Relaxed structures: Na(110) on TiAl-ended Ti3AlN(111) (antiperovskite structure)

The metal film is strained to fit the substrate, and the learned potential PET-MAD placed it. DFT then relaxed the substrate's upper half and the film's two nearest planes, with the rest of the film rigid.

The interface (12 Al, 12 N, 28 Na and 36 Ti atoms), relaxed in r2SCAN+rVV10:
88
Lattice="5.8049 0 0 2.9025 15.0816 0 0 0 30.89" pbc="T T F"
N 2.899 1.68 5.5
N 5.802 6.707 5.5
N 2.899 11.734 5.5
Ti 1.419 0.824 6.322
Ti 4.38 0.824 6.323
Ti 2.9 3.389 6.321
Ti 1.477 5.852 6.323
Ti 4.322 5.851 6.322
Ti 5.803 8.417 6.321
Ti 4.38 10.879 6.323
Ti 7.224 10.879 6.322
Ti 2.9 13.444 6.321
Al 5.803 3.354 6.433
Al 2.901 8.381 6.433
Al 5.803 13.408 6.433
N 5.803 0.002 7.549
N 2.901 5.029 7.549
N 5.803 10.056 7.549
Al 2.902 1.676 8.767
Ti 5.805 1.676 8.767
Ti 1.451 4.189 8.767
Ti 4.354 4.189 8.767
Ti 2.902 6.703 8.767
Al 5.805 6.703 8.767
Ti 4.354 9.216 8.767
Ti 7.256 9.216 8.767
Al 2.902 11.73 8.767
Ti 5.805 11.73 8.767
Ti 4.354 14.244 8.767
Ti 7.256 14.244 8.767
N 5.799 3.351 9.961
N 2.905 8.379 9.961
N 5.811 13.407 9.959
Ti 2.905 0.01 11.129
Ti 4.31 2.511 11.103
Ti 5.774 5.034 11.131
Ti 4.398 7.549 11.104
Ti 2.932 10.065 11.129
Ti 4.354 12.578 11.132
Ti 7.266 12.56 11.132
Al 0.009 0 11.158
Ti 1.419 2.514 11.159
Al 2.886 5.029 11.158
Ti 1.484 7.529 11.161
Al 5.816 10.056 11.16
N 2.866 1.679 12.359
N 5.83 6.702 12.36
N 2.917 11.737 12.355
Ti 4.422 0.854 13.35
Ti 2.965 3.395 13.413
Ti 4.261 5.926 13.371
Ti 5.774 8.417 13.418
Ti 7.249 10.839 13.39
Ti 4.411 10.925 13.435
Ti 2.892 13.446 13.426
Ti 1.457 0.793 13.479
Ti 1.428 5.773 13.454
Al 5.785 3.345 13.64
Al 2.908 8.392 13.627
Al 5.838 13.41 13.634
Na 4.446 0.823 16.329
Na 1.582 2.956 16.303
Na 4.462 5.046 16.29
Na 1.533 7.319 16.293
Na 4.428 9.458 16.297
Na 7.275 11.719 16.312
Na 4.36 13.81 16.322
Na 1.562 0.839 19.389
Na 4.471 2.986 19.427
Na 1.57 5.138 19.365
Na 4.467 7.293 19.381
Na 7.362 9.466 19.383
Na 4.458 11.62 19.381
Na 7.362 13.776 19.431
Na 4.469 0.838 22.401
Na 1.567 2.993 22.401
Na 4.469 5.147 22.401
Na 1.567 7.302 22.401
Na 4.469 9.456 22.401
Na 7.372 11.611 22.401
Na 4.469 13.765 22.401
Na 1.567 0.838 25.377
Na 4.469 2.993 25.377
Na 1.567 5.147 25.377
Na 4.469 7.302 25.377
Na 7.372 9.456 25.377
Na 4.469 11.611 25.377
Na 7.372 13.765 25.377

The substrate's slab alone (12 Al, 12 N and 36 Ti atoms), relaxed in r2SCAN+rVV10:
60
Lattice="5.8049 0 0 2.9025 15.0816 0 0 0 30.89" pbc="T T F"
N 2.899 1.68 5.5
N 5.802 6.707 5.5
N 2.899 11.734 5.5
Ti 1.419 0.824 6.322
Ti 4.38 0.824 6.323
Ti 2.9 3.389 6.321
Ti 1.477 5.852 6.323
Ti 4.322 5.851 6.322
Ti 5.803 8.417 6.321
Ti 4.38 10.879 6.323
Ti 7.224 10.879 6.322
Ti 2.9 13.444 6.321
Al 5.803 3.354 6.433
Al 2.901 8.381 6.433
Al 5.803 13.408 6.433
N 5.803 0.002 7.549
N 2.901 5.029 7.549
N 5.803 10.056 7.549
Al 2.902 1.676 8.767
Ti 5.805 1.676 8.767
Ti 1.451 4.189 8.767
Ti 4.354 4.189 8.767
Ti 2.902 6.703 8.767
Al 5.805 6.703 8.767
Ti 4.354 9.216 8.767
Ti 7.256 9.216 8.767
Al 2.902 11.73 8.767
Ti 5.805 11.73 8.767
Ti 4.354 14.244 8.767
Ti 7.256 14.244 8.767
N 5.801 3.353 9.958
N 2.904 8.38 9.958
N 5.81 13.407 9.958
Ti 2.915 0.003 11.13
Ti 4.32 2.519 11.105
Ti 5.775 5.03 11.129
Ti 4.385 7.553 11.105
Ti 2.928 10.056 11.131
Ti 4.358 12.576 11.129
Ti 7.261 12.56 11.129
Al 0.008 0.003 11.179
Ti 1.421 2.512 11.152
Al 2.887 5.033 11.18
Ti 1.482 7.538 11.154
Al 5.818 10.056 11.182
N 2.881 1.68 12.328
N 5.819 6.706 12.321
N 2.915 11.732 12.327
Ti 4.403 0.879 13.4
Ti 2.941 3.372 13.425
Ti 4.302 5.924 13.411
Ti 5.773 8.385 13.438
Ti 4.379 10.92 13.444
Ti 7.274 10.877 13.436
Ti 2.904 13.416 13.432
Ti 1.49 0.822 13.474
Ti 1.407 5.853 13.476
Al 5.798 3.364 13.681
Al 2.901 8.391 13.684
Al 5.828 13.412 13.681

The strained film alone (28 Na atoms), relaxed in r2SCAN+rVV10:
28
Lattice="5.8049 0 0 2.9025 15.0816 0 0 0 30.89" pbc="T T F"
Na 4.44 0.829 16.433
Na 1.549 2.972 16.403
Na 4.441 5.118 16.42
Na 1.531 7.311 16.399
Na 4.43 9.461 16.401
Na 7.323 11.648 16.422
Na 4.412 13.78 16.412
Na 1.558 0.839 19.374
Na 4.463 2.986 19.392
Na 1.561 5.141 19.356
Na 4.457 7.3 19.366
Na 7.36 9.463 19.36
Na 4.458 11.618 19.364
Na 7.359 13.776 19.398
Na 4.469 0.838 22.401
Na 1.567 2.993 22.401
Na 4.469 5.147 22.401
Na 1.567 7.302 22.401
Na 4.469 9.456 22.401
Na 7.372 11.611 22.401
Na 4.469 13.765 22.401
Na 1.567 0.838 25.377
Na 4.469 2.993 25.377
Na 1.567 5.147 25.377
Na 4.469 7.302 25.377
Na 7.372 9.456 25.377
Na 4.469 11.611 25.377
Na 7.372 13.765 25.377

The substrate's slab alone (12 Al, 12 N and 36 Ti atoms), relaxed in r2SCAN+rVV10:
60
Lattice="5.8049 0 0 2.9025 15.0816 0 0 0 30.89" pbc="T T F"
N 2.899 1.68 5.5
N 5.802 6.707 5.5
N 2.899 11.734 5.5
Ti 1.419 0.824 6.322
Ti 4.38 0.824 6.323
Ti 2.9 3.389 6.321
Ti 1.477 5.852 6.323
Ti 4.322 5.851 6.322
Ti 5.803 8.417 6.321
Ti 4.38 10.879 6.323
Ti 7.224 10.879 6.322
Ti 2.9 13.444 6.321
Al 5.803 3.354 6.433
Al 2.901 8.381 6.433
Al 5.803 13.408 6.433
N 5.803 0.002 7.549
N 2.901 5.029 7.549
N 5.803 10.056 7.549
Al 2.902 1.676 8.767
Ti 5.805 1.676 8.767
Ti 1.451 4.189 8.767
Ti 4.354 4.189 8.767
Ti 2.902 6.703 8.767
Al 5.805 6.703 8.767
Ti 4.354 9.216 8.767
Ti 7.256 9.216 8.767
Al 2.902 11.73 8.767
Ti 5.805 11.73 8.767
Ti 4.354 14.244 8.767
Ti 7.256 14.244 8.767
N 5.805 3.351 9.952
N 2.902 8.379 9.952
N 5.805 13.406 9.952
Ti 1.446 2.518 11.135
Ti 4.357 2.518 11.135
Ti 5.804 5.023 11.134
Ti 1.455 7.545 11.135
Ti 4.348 7.545 11.135
Ti 2.902 10.05 11.134
Ti 4.357 12.572 11.135
Ti 7.251 12.572 11.135
Ti 5.804 15.077 11.134
Al 5.803 0.001 11.184
Al 2.901 5.028 11.184
Al 5.803 10.056 11.184
N 2.901 1.677 12.323
N 5.803 6.704 12.323
N 2.901 11.731 12.323
Ti 1.447 0.841 13.438
Ti 4.351 0.841 13.44
Ti 2.899 3.357 13.435
Ti 1.448 5.869 13.44
Ti 4.349 5.869 13.438
Ti 5.801 8.384 13.435
Ti 4.351 10.896 13.44
Ti 7.252 10.896 13.438
Ti 2.899 13.411 13.435
Al 5.802 3.356 13.659
Al 2.9 8.383 13.659
Al 5.802 13.41 13.659

The strained film alone (28 Na atoms), relaxed in r2SCAN+rVV10:
28
Lattice="5.8049 0 0 2.9025 15.0816 0 0 0 30.89" pbc="T T F"
Na 4.476 0.837 15.83
Na 1.574 2.992 15.83
Na 4.476 5.146 15.83
Na 1.574 7.301 15.83
Na 4.476 9.455 15.83
Na 7.379 11.61 15.83
Na 4.476 13.764 15.83
Na 1.561 0.838 18.721
Na 4.464 2.993 18.721
Na 1.561 5.147 18.721
Na 4.464 7.302 18.721
Na 7.366 9.456 18.721
Na 4.464 11.611 18.721
Na 7.366 13.765 18.721
Na 4.468 0.839 21.69
Na 1.565 2.993 21.69
Na 4.468 5.148 21.69
Na 1.565 7.302 21.69
Na 4.468 9.457 21.69
Na 7.37 11.611 21.69
Na 4.468 13.766 21.69
Na 1.565 0.839 24.666
Na 4.468 2.993 24.666
Na 1.565 5.148 24.666
Na 4.468 7.302 24.666
Na 7.37 9.457 24.666
Na 4.468 11.611 24.666
Na 7.37 13.766 24.666
